Relaxed surfaces of LaCdAsTe (P-3m1)

Miller indices refer to the conventional cell with roughly a = 4.4 Å, c = 14.6 Å. A slab's termination, or an adsorbate's site, needn't be the most stable one. Unless it was free, the lattice is the bulk crystal's, which may come from another functional.

A (0001) slab (2 As, 2 Cd, 2 La and 2 Te atoms), relaxed in r2SCAN+rVV10:
8
Lattice="4.5149 0 0 -2.2575 3.91 0 0 0 26.4731" pbc="T T F"
Te 2.257 1.303 7.811
La 0 0 9.475
As 0 2.607 11.401
Cd 2.257 1.303 12.252
Cd 0 2.607 14.221
As 2.257 1.303 15.072
La 0 0 16.998
Te 0 2.607 18.662
